Relaxed structures from a DFT study of Cr on Ga's site at the threading edge (a-type) dislocation in GaN (P63mc)

They can include metastable forms and reference structures, such as a clean host or a free molecule. Learned potentials proposed many of the starting structures, and made any amorphous part.

The defect in the dipole's cell (CrGa339N340, net moment 1 μB), relaxed in r2SCAN:
680
Lattice="27.1054 0 -0.0001 1.511 27.6512 -0.0001 0 0 10.3674" pbc="T T T"
Ga 16.188 1.611 0
Ga 12.82 1.77 0.001
Ga 26.247 1.752 -0.001
Ga 2.556 1.936 -0.001
Ga 9.427 1.949 0
Ga 4.122 4.735 0
Ga 7.868 4.755 0.002
Ga 17.975 9.808 0
Ga 21.075 9.772 -0.001
Ga 24.166 9.848 0
Ga 14.913 9.946 0.001
Ga 27.196 10.042 -0.001
Ga 11.898 10.133 0.001
Ga 19.52 12.545 -0.001
Ga 16.499 12.697 0.001
Ga 13.505 12.9 0.001
Ga 10.53 13.125 0.001
Ga 7.518 13.286 0
Ga 18.055 15.428 -0.001
Ga 15.082 15.67 0.002
Ga 12.084 15.866 0.004
Ga 2.9 15.972 0.001
Ga 9.05 16.015 0.004
Ga 5.973 16.055 0.002
Ga 16.735 18.421 0.012
Ga 13.703 18.608 0.007
Ga 1.276 18.682 0.003
Ga 10.626 18.749 0.005
Ga 4.382 18.796 0.003
Ga 7.51 18.816 0.004
Ga 18.871 21.1 0.015
Ga 15.574 21.29 0.003
Ga 2.663 21.492 0
Ga 9.118 21.545 0.002
Ga 12.337 21.451 0.003
Ga 5.897 21.56 0.001
Ga 21.018 23.698 0.002
Ga 17.522 23.891 0.008
Ga 24.544 23.909 0
Ga 14.14 24.079 0.003
Ga 27.953 24.103 0.001
Ga 4.201 24.247 0
Ga 10.807 24.231 0.002
Ga 7.507 24.288 0.001
Ga 19.342 26.49 0
Ga 15.938 26.661 0.004
Ga 26.139 26.663 0.001
Ga 2.444 26.845 0.001
Ga 12.552 26.842 0.002
Ga 5.836 26.997 0
Ga 9.176 26.996 0
N 17.979 9.816 1.946
N 21.079 9.777 1.944
N 24.172 9.855 1.943
N 14.909 9.957 1.948
N 11.88 10.147 1.946
N 27.212 10.05 1.942
N 3.037 10.374 1.924
N 8.945 10.419 1.925
N 5.99 10.65 1.901
N 19.529 12.56 1.935
N 22.577 12.577 1.933
N 16.508 12.71 1.942
N 25.584 12.77 1.936
N 13.512 12.919 1.946
N 1.438 13.064 1.936
N 10.536 13.138 1.939
N 4.44 13.293 1.93
N 7.529 13.315 1.931
N 21.045 15.285 1.914
N 18.058 15.439 1.93
N 24.025 15.464 1.921
N 15.089 15.69 1.946
N 26.978 15.778 1.939
N 12.091 15.883 1.945
N 2.889 15.99 1.94
N 9.061 16.033 1.942
N 5.973 16.069 1.941
N 19.606 18.126 1.899
N 22.482 18.113 1.875
N 16.705 18.447 1.946
N 25.37 18.483 1.934
N 13.69 18.625 1.948
N 1.291 18.696 1.943
N 4.388 18.803 1.946
N 7.513 18.823 1.948
N 10.625 18.76 1.948
N 18.701 21.118 1.944
N 23.398 21.152 1.908
N 15.509 21.303 1.948
N 26.582 21.342 1.939
N 19.521 1.527 1.964
N 16.192 1.586 1.966
N 22.856 1.57 1.964
N 12.818 1.747 1.966
N 26.249 1.723 1.964
N 2.56 1.911 1.966
N 9.421 1.929 1.968
N 5.994 2.091 1.974
N 17.882 4.276 1.96
N 21.164 4.261 1.959
N 24.471 4.332 1.96
N 14.588 4.371 1.961
N 0.729 4.493 1.963
N 11.243 4.537 1.964
N 4.168 4.707 1.971
N 7.818 4.729 1.973
N 19.525 7.008 1.953
N 22.733 7.028 1.953
N 16.324 7.074 1.954
N 25.955 7.141 1.953
N 13.123 7.214 1.956
N 2.093 7.358 1.951
N 9.894 7.414 1.954
N 5.213 7.796 1.951
N 6.782 7.808 1.952
N 2.687 21.488 1.95
N 9.114 21.542 1.954
N 12.316 21.452 1.954
N 5.903 21.555 1.953
N 21.03 23.64 1.984
N 17.51 23.873 1.973
N 24.548 23.878 1.967
N 14.13 24.066 1.964
N 27.96 24.081 1.961
N 4.202 24.228 1.961
N 10.804 24.216 1.962
N 7.507 24.274 1.961
N 19.348 26.456 1.972
N 22.713 26.454 1.971
N 15.938 26.635 1.968
N 26.139 26.629 1.965
N 2.444 26.815 1.963
N 12.551 26.819 1.965
N 5.832 26.972 1.966
N 9.178 26.973 1.967
Ga 17.848 0.669 2.592
Ga 21.191 0.667 2.591
Ga 14.471 0.825 2.594
Ga 24.583 0.819 2.591
Ga 0.889 1.002 2.593
Ga 11.084 1.007 2.595
Ga 4.309 1.175 2.591
Ga 7.68 1.177 2.592
Ga 16.217 3.436 2.592
Ga 19.52 3.376 2.591
Ga 22.829 3.419 2.591
Ga 12.882 3.589 2.593
Ga 26.184 3.563 2.591
Ga 2.483 3.752 2.596
Ga 9.5 3.772 2.597
Ga 5.996 3.97 2.597
Ga 17.909 6.121 2.592
Ga 21.135 6.104 2.591
Ga 14.687 6.217 2.592
Ga 24.373 6.173 2.591
Ga 0.529 6.33 2.59
Ga 11.451 6.379 2.591
Ga 3.82 6.531 2.591
Ga 8.177 6.555 2.594
Ga 19.52 8.847 2.593
Ga 16.403 8.916 2.595
Ga 22.65 8.865 2.593
Ga 25.759 8.977 2.594
Ga 13.326 9.059 2.596
Ga 1.703 9.183 2.596
Ga 10.294 9.248 2.597
Ga 4.613 9.552 2.59
Ga 7.381 9.57 2.589
Ga 17.98 11.649 2.593
Ga 21.058 11.605 2.591
Ga 24.134 11.684 2.592
Ga 14.949 11.802 2.594
Ga 27.156 11.891 2.591
Ga 11.95 12 2.593
Ga 3.011 12.195 2.591
Ga 8.977 12.241 2.593
Ga 5.991 12.406 2.592
Ga 19.509 14.375 2.589
Ga 22.579 14.388 2.589
Ga 16.506 14.547 2.592
Ga 25.59 14.597 2.587
Ga 13.53 14.769 2.593
Ga 1.445 14.894 2.591
Ga 10.534 14.97 2.594
Ga 4.452 15.097 2.594
Ga 7.511 15.119 2.595
Ga 21.014 17.067 2.575
Ga 18.073 17.265 2.594
Ga 24.036 17.263 2.589
Ga 15.139 17.539 2.598
Ga 26.953 17.611 2.592
Ga 12.12 17.721 2.595
Ga 2.87 17.812 2.594
Ga 5.958 17.89 2.594
Ga 9.056 17.857 2.594
Cr 22.42 19.789 2.626
Ga 17.013 20.27 2.595
Ga 25.118 20.298 2.596
Ga 1.133 20.52 2.585
Ga 13.864 20.458 2.588
Ga 4.317 20.63 2.589
Ga 10.693 20.59 2.59
Ga 7.508 20.652 2.591
Ga 19.15 22.899 2.611
Ga 22.872 22.943 2.595
Ga 15.752 23.12 2.594
Ga 26.323 23.157 2.589
Ga 2.57 23.316 2.589
Ga 12.428 23.282 2.591
Ga 5.868 23.388 2.59
Ga 9.144 23.375 2.591
Ga 21.025 25.542 2.593
Ga 17.595 25.711 2.593
Ga 24.469 25.722 2.587
Ga 14.201 25.899 2.593
Ga 27.888 25.913 2.59
Ga 4.171 26.067 2.591
Ga 7.507 26.116 2.591
Ga 10.835 26.057 2.592
Ga 19.992 19.892 2.679
N 22.408 19.795 4.31
N 17.913 6.124 4.545
N 21.128 6.11 4.545
N 14.712 6.216 4.545
N 24.348 6.178 4.543
N 0.448 6.322 4.54
N 11.535 6.365 4.542
N 3.563 6.49 4.521
N 8.44 6.512 4.522
N 19.518 8.84 4.538
N 16.405 8.904 4.538
N 22.644 8.86 4.536
N 13.342 9.04 4.537
N 25.743 8.965 4.535
N 1.666 9.163 4.531
N 10.335 9.223 4.533
N 4.542 9.537 4.501
N 7.456 9.555 4.502
N 17.971 11.63 4.532
N 21.058 11.593 4.53
N 24.142 11.67 4.53
N 14.936 11.777 4.535
N 27.165 11.872 4.531
N 11.944 11.976 4.537
N 3.009 12.188 4.522
N 8.981 12.233 4.525
N 5.993 12.369 4.512
N 19.5 14.35 4.52
N 22.59 14.371 4.519
N 16.482 14.512 4.53
N 25.608 14.578 4.525
N 13.513 14.744 4.538
N 1.455 14.882 4.53
N 10.523 14.956 4.534
N 4.46 15.079 4.528
N 7.503 15.101 4.529
N 21.029 17.034 4.487
N 18.039 17.208 4.517
N 24.038 17.248 4.513
N 15.124 17.514 4.54
N 26.951 17.601 4.532
N 12.108 17.706 4.541
N 2.873 17.801 4.536
N 9.047 17.845 4.539
N 5.955 17.882 4.537
N 19.797 19.825 4.539
N 16.945 20.273 4.542
N 25.126 20.322 4.546
N 1.14 20.522 4.542
N 13.835 20.456 4.546
N 4.317 20.633 4.544
N 10.68 20.591 4.546
N 7.503 20.655 4.545
N 17.847 0.691 4.56
N 21.194 0.689 4.559
N 14.469 0.855 4.557
N 24.585 0.853 4.555
N 0.889 1.035 4.557
N 11.082 1.036 4.559
N 4.314 1.21 4.562
N 7.674 1.21 4.562
N 19.519 3.392 4.553
N 22.827 3.438 4.552
N 16.219 3.452 4.553
N 12.889 3.605 4.554
N 26.177 3.584 4.552
N 2.47 3.768 4.56
N 9.512 3.784 4.561
N 5.996 4.03 4.573
N 19.161 22.942 4.577
N 22.897 22.951 4.561
N 15.751 23.148 4.563
N 26.327 23.184 4.557
N 2.569 23.337 4.553
N 12.423 23.302 4.556
N 5.866 23.405 4.552
N 9.14 23.391 4.553
N 21.03 25.556 4.569
N 17.592 25.749 4.56
N 24.474 25.761 4.554
N 14.197 25.932 4.558
N 27.891 25.95 4.554
N 4.174 26.098 4.556
N 7.505 26.14 4.556
N 10.828 26.085 4.558
Ga 4.887 7.713 5.085
Ga 7.113 7.731 5.088
Ga 19.519 1.548 5.182
Ga 16.189 1.61 5.183
Ga 22.857 1.598 5.182
Ga 12.818 1.772 5.184
Ga 26.248 1.755 5.183
Ga 2.557 1.939 5.183
Ga 9.426 1.951 5.184
Ga 5.996 2.126 5.181
Ga 17.882 4.29 5.181
Ga 21.161 4.277 5.181
Ga 14.594 4.385 5.18
Ga 24.464 4.35 5.179
Ga 0.71 4.508 5.177
Ga 11.264 4.547 5.178
Ga 4.123 4.736 5.184
Ga 7.868 4.756 5.185
Ga 19.523 7.012 5.181
Ga 22.719 7.033 5.18
Ga 16.336 7.075 5.181
Ga 25.91 7.142 5.178
Ga 13.169 7.21 5.179
Ga 1.947 7.349 5.179
Ga 10.045 7.403 5.18
Ga 17.975 9.807 5.184
Ga 21.075 9.771 5.184
Ga 24.166 9.847 5.184
Ga 14.911 9.942 5.184
Ga 27.198 10.038 5.184
Ga 11.898 10.132 5.184
Ga 3.015 10.372 5.178
Ga 8.971 10.416 5.179
Ga 5.993 10.573 5.168
Ga 19.52 12.545 5.184
Ga 22.58 12.564 5.183
Ga 16.493 12.688 5.184
Ga 25.596 12.752 5.183
Ga 13.503 12.897 5.184
Ga 1.449 13.052 5.181
Ga 10.53 13.124 5.184
Ga 4.456 13.263 5.182
Ga 7.518 13.286 5.183
Ga 21.036 15.266 5.176
Ga 18.037 15.412 5.184
Ga 24.039 15.44 5.184
Ga 15.077 15.666 5.183
Ga 26.992 15.76 5.181
Ga 12.08 15.864 5.186
Ga 2.904 15.97 5.185
Ga 9.049 16.014 5.187
Ga 5.974 16.054 5.185
Ga 19.592 18.106 5.178
Ga 22.449 18.063 5.169
Ga 16.711 18.428 5.177
Ga 25.363 18.474 5.18
Ga 13.686 18.61 5.188
Ga 1.294 18.684 5.186
Ga 10.619 18.749 5.188
Ga 4.389 18.796 5.187
Ga 7.51 18.816 5.187
Ga 18.655 21.106 5.184
Ga 23.441 21.171 5.159
Ga 15.477 21.307 5.191
Ga 26.609 21.356 5.196
Ga 2.695 21.497 5.185
Ga 9.109 21.547 5.186
Ga 12.303 21.456 5.187
Ga 5.904 21.562 5.185
Ga 21.004 23.666 5.196
Ga 17.503 23.906 5.192
Ga 24.568 23.931 5.185
Ga 14.125 24.093 5.188
Ga 27.968 24.117 5.185
Ga 10.801 24.236 5.185
Ga 4.206 24.252 5.184
Ga 7.507 24.292 5.185
Ga 19.34 26.483 5.183
Ga 22.715 26.484 5.182
Ga 15.933 26.667 5.187
Ga 26.144 26.67 5.184
Ga 12.548 26.847 5.186
Ga 2.448 26.85 5.184
Ga 5.837 27 5.183
Ga 9.174 26.999 5.184
N 19.521 1.528 7.148
N 16.192 1.586 7.149
N 22.856 1.571 7.148
N 12.817 1.749 7.149
N 26.25 1.726 7.147
N 17.882 4.277 7.143
N 21.164 4.262 7.143
N 24.471 4.332 7.143
N 14.588 4.371 7.145
N 0.73 4.494 7.146
N 11.243 4.537 7.148
N 19.525 7.008 7.137
N 22.733 7.028 7.136
N 16.324 7.074 7.138
N 25.955 7.142 7.137
N 13.122 7.213 7.14
N 2.093 7.359 7.135
N 9.894 7.414 7.137
N 5.213 7.796 7.135
N 6.782 7.808 7.136
N 17.979 9.816 7.129
N 21.079 9.778 7.128
N 24.171 9.856 7.127
N 14.908 9.954 7.132
N 11.88 10.146 7.13
N 27.212 10.051 7.126
N 3.037 10.374 7.107
N 8.944 10.419 7.109
N 5.989 10.65 7.084
N 19.528 12.561 7.119
N 22.575 12.58 7.117
N 16.504 12.704 7.126
N 25.585 12.772 7.122
N 13.511 12.917 7.129
N 1.438 13.065 7.12
N 10.535 13.137 7.123
N 4.44 13.293 7.114
N 7.529 13.314 7.114
N 21.04 15.293 7.096
N 18.046 15.427 7.119
N 24.026 15.47 7.115
N 15.083 15.686 7.129
N 26.978 15.781 7.122
N 12.088 15.882 7.129
N 2.89 15.989 7.123
N 9.059 16.032 7.126
N 5.973 16.069 7.125
N 19.569 18.1 7.098
N 22.487 18.135 7.068
N 16.687 18.445 7.124
N 25.373 18.497 7.118
N 13.678 18.626 7.132
N 1.293 18.697 7.128
N 4.388 18.803 7.13
N 7.512 18.823 7.132
N 10.62 18.76 7.132
N 18.547 21.161 7.132
N 23.493 21.171 7.091
N 15.462 21.309 7.147
N 26.606 21.348 7.147
N 2.693 21.488 7.139
N 9.109 21.543 7.139
N 12.3 21.455 7.141
N 5.904 21.556 7.139
N 24.567 23.9 7.149
N 14.123 24.072 7.149
N 27.966 24.087 7.145
N 4.204 24.229 7.145
N 10.802 24.219 7.146
N 7.507 24.275 7.145
N 26.143 26.636 7.149
N 2.446 26.818 7.148
N 12.549 26.821 7.15
N 2.56 1.913 7.15
N 9.421 1.93 7.152
N 5.995 2.091 7.158
N 4.168 4.708 7.155
N 7.818 4.729 7.157
N 21.03 23.629 7.167
N 17.497 23.891 7.158
N 19.348 26.456 7.155
N 22.714 26.455 7.154
N 15.935 26.641 7.152
N 5.832 26.973 7.15
N 9.178 26.974 7.151
Ga 19.894 19.938 7.627
Ga 22.129 19.97 7.615
Ga 21.029 17.092 7.742
Ga 17.849 0.669 7.775
Ga 21.191 0.667 7.774
Ga 14.47 0.829 7.778
Ga 24.585 0.823 7.776
Ga 0.889 1.004 7.777
Ga 11.083 1.009 7.779
Ga 4.309 1.175 7.775
Ga 7.68 1.178 7.776
Ga 16.218 3.436 7.775
Ga 19.52 3.377 7.775
Ga 22.829 3.419 7.774
Ga 12.882 3.59 7.777
Ga 26.185 3.564 7.775
Ga 2.483 3.753 7.78
Ga 9.499 3.772 7.781
Ga 5.996 3.97 7.781
Ga 17.909 6.121 7.776
Ga 21.135 6.104 7.775
Ga 14.687 6.216 7.776
Ga 24.373 6.174 7.774
Ga 0.529 6.33 7.774
Ga 11.451 6.379 7.775
Ga 3.82 6.532 7.775
Ga 8.177 6.555 7.777
Ga 19.52 8.847 7.777
Ga 16.403 8.916 7.779
Ga 22.65 8.866 7.777
Ga 25.758 8.978 7.778
Ga 13.325 9.057 7.78
Ga 1.702 9.184 7.78
Ga 10.294 9.248 7.781
Ga 4.613 9.552 7.773
Ga 7.38 9.57 7.773
Ga 17.98 11.649 7.777
Ga 21.058 11.607 7.775
Ga 24.133 11.687 7.775
Ga 14.946 11.799 7.779
Ga 27.155 11.892 7.775
Ga 11.949 11.998 7.777
Ga 3.011 12.195 7.775
Ga 8.976 12.241 7.776
Ga 5.991 12.406 7.776
Ga 19.511 14.379 7.77
Ga 22.574 14.396 7.769
Ga 16.498 14.539 7.777
Ga 25.588 14.603 7.773
Ga 13.526 14.767 7.776
Ga 1.443 14.895 7.774
Ga 10.532 14.969 7.777
Ga 4.451 15.096 7.778
Ga 7.51 15.119 7.778
Ga 18.049 17.251 7.772
Ga 24.017 17.292 7.754
Ga 15.128 17.536 7.775
Ga 26.947 17.616 7.772
Ga 12.113 17.719 7.778
Ga 2.869 17.811 7.777
Ga 5.957 17.89 7.778
Ga 9.053 17.856 7.778
Ga 16.956 20.266 7.786
Ga 25.104 20.312 7.77
Ga 1.138 20.519 7.779
Ga 13.84 20.457 7.78
Ga 4.318 20.63 7.776
Ga 10.684 20.59 7.777
Ga 7.506 20.652 7.777
Ga 19.136 22.904 7.78
Ga 22.907 22.932 7.756
Ga 15.747 23.125 7.774
Ga 26.329 23.163 7.772
Ga 2.571 23.317 7.773
Ga 12.425 23.284 7.775
Ga 5.868 23.389 7.775
Ga 9.142 23.376 7.775
Ga 21.028 25.537 7.77
Ga 17.592 25.72 7.779
Ga 24.473 25.731 7.775
Ga 14.199 25.902 7.778
Ga 27.89 25.917 7.776
Ga 4.171 26.068 7.775
Ga 7.506 26.117 7.775
Ga 10.834 26.058 7.776
N 17.845 0.694 9.743
N 21.195 0.693 9.742
N 24.584 0.849 9.739
N 14.471 0.851 9.742
N 0.887 1.031 9.741
N 11.084 1.032 9.743
N 4.313 1.208 9.746
N 7.675 1.208 9.747
N 19.519 3.393 9.736
N 22.828 3.438 9.736
N 16.218 3.453 9.737
N 12.89 3.604 9.738
N 26.176 3.583 9.736
N 2.47 3.767 9.744
N 9.513 3.783 9.745
N 17.913 6.125 9.729
N 21.128 6.111 9.728
N 14.712 6.216 9.728
N 24.349 6.179 9.727
N 0.448 6.322 9.724
N 11.536 6.365 9.726
N 3.563 6.49 9.704
N 8.44 6.512 9.706
N 19.517 8.841 9.721
N 16.405 8.905 9.722
N 22.645 8.86 9.72
N 13.343 9.042 9.722
N 25.743 8.966 9.718
N 1.664 9.165 9.715
N 10.335 9.224 9.717
N 4.541 9.538 9.685
N 7.456 9.555 9.686
N 17.97 11.631 9.716
N 21.058 11.593 9.714
N 24.142 11.671 9.713
N 14.941 11.783 9.72
N 27.161 11.879 9.715
N 11.945 11.978 9.721
N 3.007 12.191 9.706
N 8.982 12.234 9.709
N 5.992 12.37 9.696
N 19.502 14.349 9.703
N 22.589 14.368 9.7
N 16.495 14.528 9.716
N 25.594 14.595 9.711
N 13.519 14.748 9.722
N 1.448 14.887 9.713
N 10.525 14.958 9.718
N 4.457 15.081 9.712
N 7.503 15.103 9.713
N 21.035 17.012 9.663
N 18.085 17.249 9.703
N 23.992 17.29 9.689
N 15.149 17.52 9.722
N 26.925 17.61 9.716
N 12.12 17.709 9.725
N 2.861 17.804 9.72
N 9.05 17.847 9.723
N 5.952 17.884 9.721
N 20.249 19.861 9.692
N 21.812 19.87 9.689
N 17.132 20.254 9.745
N 24.933 20.307 9.73
N 13.899 20.453 9.738
N 28.186 20.519 9.735
N 4.299 20.634 9.731
N 10.7 20.591 9.733
N 7.503 20.655 9.731
N 22.858 22.957 9.733
N 15.777 23.134 9.743
N 26.301 23.173 9.739
N 2.559 23.332 9.737
N 12.434 23.297 9.739
N 5.864 23.403 9.736
N 9.143 23.389 9.737
N 21.03 25.575 9.749
N 17.601 25.738 9.748
N 24.467 25.751 9.744
N 14.204 25.922 9.743
N 27.885 25.941 9.74
N 4.171 26.094 9.741
N 7.505 26.137 9.74
N 10.831 26.081 9.742
N 5.996 4.029 9.757
N 19.206 22.936 9.752
Ga 4.887 7.713 10.269
Ga 7.113 7.731 10.271
Ga 22.408 18.117 10.309
Ga 23.185 21.133 10.329
Ga 19.519 1.55 10.366
Ga 22.858 1.599 10.366
Ga 5.996 2.124 10.365
Ga 17.882 4.291 10.365
Ga 21.161 4.277 10.365
Ga 14.593 4.385 10.364
Ga 24.464 4.351 10.363
Ga 0.71 4.508 10.361
Ga 11.264 4.546 10.362
Ga 19.523 7.012 10.365
Ga 22.72 7.033 10.364
Ga 16.335 7.075 10.365
Ga 25.911 7.143 10.362
Ga 13.169 7.211 10.363
Ga 1.947 7.35 10.362
Ga 10.045 7.403 10.364
Ga 3.015 10.373 10.362
Ga 8.971 10.417 10.363
Ga 5.992 10.574 10.351
Ga 22.581 12.563 10.366
Ga 25.591 12.761 10.364
Ga 1.447 13.055 10.365
Ga 4.455 13.265 10.366
Ga 21.039 15.257 10.358
Ga 24.02 15.463 10.356
Ga 26.985 15.765 10.365
Ga 19.649 18.109 10.355
Ga 25.331 18.477 10.363
Ga 26.506 21.337 10.358
Ga 22.716 26.49 10.366
